Relaxed crystal structures

Ti3TlN (Pm-3m), relaxed in LDA:
{"group": "Pm-3m", "cell": {"a": 4.119}, "sites": [["Ti", "3c", 0, 0.5, 0.5], ["Tl", "1a", 0, 0, 0], ["N", "1b", 0.5, 0.5, 0.5]]}

Ti3InN (Cmcm), relaxed in r2SCAN:
{"group": "Cmcm", "cell": {"a": 3.098, "b": 11.34, "c": 8.536}, "sites": [["Ti", "4c", 0, 0.0271, 0.25], ["Ti", "8f", 0, 0.3843, 0.0333], ["In", "4c", 0, 0.7453, 0.25], ["N", "4a", 0, 0, 0]]}
